Relaxed surfaces of CuSi2GaAs4 (I-42m)

Miller indices refer to the conventional cell with roughly a = 5.5 Å, c = 11.3 Å. A slab's termination, or an adsorbate's site, needn't be the most stable one. Unless it was free, the lattice is the bulk crystal's, which may come from another functional.

A (102) slab (24 As, 6 Cu, 6 Ga and 12 Si atoms), relaxed in r2SCAN with the first 16 atoms held:
48
Lattice="5.4894 0 0 0 15.6657 0 0 0 24.0093" pbc="T T F"
Ga 0 0.139 11.026
As 1.416 2.119 10.986
Si 0 4.055 11.026
As 1.329 6.053 11.003
Cu 0 7.972 11.026
As 1.329 9.89 11.048
Si 0 11.888 11.026
As 1.416 13.824 11.066
As 4.161 8.028 12.944
As 4.073 0.134 13.006
Si 2.745 2.132 12.984
As 4.161 4.068 13.023
Ga 2.745 6.048 12.984
Si 2.745 9.964 12.984
As 4.073 11.962 12.961
Cu 2.745 13.881 12.984
As 1.402 2.057 6.57
As 1.339 9.853 6.92
As 1.707 13.953 6.992
As 1.533 6.068 7.069
Ga 0.357 3.962 7.543
Cu 0.529 11.984 7.518
Si 0.593 0.231 7.693
Si 0.335 8 7.793
Cu 2.424 1.961 8.797
As 4.09 0.219 9.041
Ga 2.648 10.017 8.973
As 4.227 11.909 8.998
Si 2.812 13.818 9.045
As 4.002 3.873 9.11
Si 2.757 5.924 9.1
As 4.004 7.937 9.187
As 1.26 13.916 14.822
Si 0.012 0.263 14.909
As 1.258 2.314 14.899
As 1.345 5.967 14.968
Si 0.067 8.035 14.964
As 1.483 9.943 15.012
Ga 5.393 11.835 15.036
Cu 5.168 4.225 15.212
Si 3.08 13.852 16.216
Si 3.338 5.956 16.316
Ga 3.102 2.224 16.466
Cu 3.273 9.868 16.491
As 4.277 0.119 16.941
As 4.451 7.899 17.017
As 4.084 11.999 17.089
As 4.147 4.129 17.44

A (110) slab (12 As, 3 Cu, 3 Ga and 6 Si atoms), relaxed in r2SCAN with the first 8 atoms held:
24
Lattice="6.8034 0 0 -2.3742 6.3757 0 0 0 23.906" pbc="T T F"
Si 3.402 0 11.014
As 5.666 0.79 10.952
Si -1.187 3.188 11.014
As 1.077 3.978 11.076
Ga 0 0 12.954
As 2.28 0.855 12.954
Cu 2.215 3.188 12.954
As 4.424 3.941 12.954
As 5.564 0.861 6.508
As 1.208 3.887 6.938
Si -0.736 2.74 7.816
Si 1.605 6.11 7.816
Cu 6.431 0.258 8.748
As 2.19 0.674 9.074
Ga 2.295 3.132 9.064
As 4.562 4.089 9.074
As 1.032 4.009 14.829
Si 3.341 0.026 14.935
As 5.617 0.824 14.93
Si 5.571 3.236 14.935
Ga 2.536 2.965 16.371
Cu -2.07 6.164 16.36
As 2.411 0.616 16.978
As 4.693 3.901 16.978

A (211) slab (20 As, 5 Cu, 5 Ga and 10 Si atoms), relaxed in r2SCAN with the first 15 atoms held:
40
Lattice="6.8034 0 0 0.1596 10.3213 0 0 0 25.8509" pbc="T T F"
As 4.583 5.21 10.705
Cu 2.374 5.908 10.988
As 3.452 1.469 11.348
Si 1.187 2.224 11.588
As 2.439 8.069 11.866
Ga 0.16 8.862 12.187
As 1.237 4.469 12.432
Si 5.776 5.178 12.786
As 6.798 0.796 13.103
Cu 4.589 1.494 13.386
As 5.826 7.376 13.746
Si 3.561 8.132 13.985
As 4.654 3.656 14.263
Ga 2.374 4.448 14.585
As 3.452 0.055 14.83
As 4.477 6.003 7.17
As 3.522 3.726 7.612
Ga 2.75 7.548 7.834
As 2.712 9.894 8.087
As 1.017 6.282 8.888
Cu 0.577 10.254 8.925
Si 1.68 4.132 8.995
Si 5.55 6.703 9.224
As 0.21 2.267 9.43
Ga 4.65 2.991 9.719
As 5.748 8.974 9.992
Si 3.465 9.639 10.3
Si 1.192 0.756 15.139
As 2.344 6.731 15.508
Cu 6.664 7.284 15.986
As 1.172 2.944 16.133
Si 5.674 3.67 16.433
As 0.309 9.535 16.602
Si 4.178 6.998 17.037
Ga 4.72 0.224 17.067
As 5.943 5.701 17.651
Cu 2.493 2.101 17.878
As 4.78 2.377 18.149
Si 2.024 10.265 18.156
As 3.821 8.775 18.541

A (103) slab (32 As, 8 Cu, 8 Ga and 16 Si atoms), relaxed in r2SCAN:
64
Lattice="5.4894 0 0 0 19.9019 0 0 0 26.4693" pbc="T T F"
As 1.766 2.302 7.329
As 4.279 12.025 7.423
As 4.066 15.772 7.636
As 1.333 5.979 7.69
Cu 0.182 0.753 7.781
Si 0.593 3.989 8.497
Si 3.266 13.782 8.45
As 1.51 9.735 8.801
Ga 2.935 17.387 8.914
Ga 0.263 7.661 8.987
As 4.096 19.562 8.981
Si 5.45 11.523 9.331
Si 2.74 1.627 9.365
As 4.07 3.633 9.811
Cu 2.38 5.386 9.838
As 1.258 13.561 9.769
Cu 5.097 15.347 9.826
As 3.904 7.235 10.507
As 1.164 17.154 10.549
Si 2.679 9.31 10.838
Si 5.467 19.232 10.918
As 1.37 1.245 11.344
As 4.11 11.168 11.352
Ga 2.629 13.103 11.73
Ga 5.381 3.166 11.812
As 1.366 5.093 12.015
As 4.098 15.033 11.998
Si 5.389 6.945 12.438
Si 2.659 16.883 12.47
As 1.228 8.947 12.727
As 3.987 18.885 12.776
Cu 2.675 0.862 13.228
Cu 5.42 10.822 13.241
As 3.973 2.736 13.742
As 1.243 12.7 13.694
Si 2.644 4.738 14.031
Si 5.404 14.703 13.999
As 4.11 6.59 14.455
As 1.353 16.553 14.472
Ga 2.636 8.517 14.658
Ga 5.374 18.482 14.739
As 1.365 0.515 15.118
As 4.115 10.438 15.125
Si 5.424 2.373 15.632
Si 2.723 12.353 15.551
As 3.908 14.431 15.92
As 1.159 4.449 15.962
Cu 5.125 6.298 16.631
Cu 2.352 16.238 16.643
As 1.326 8.051 16.658
As 4.002 18.024 16.701
Si 2.705 0.161 17.138
Si 5.485 10.057 17.105
Ga 3.008 4.023 17.483
As 1.352 12.023 17.489
Ga 0.19 14.199 17.555
As 4.254 1.948 17.668
Si 3.338 7.694 17.972
Si 0.521 17.803 18.019
Cu 2.926 10.93 18.689
As 4.077 5.705 18.779
As 1.321 15.813 18.833
As 1.534 19.56 19.046
As 4.51 9.381 19.141
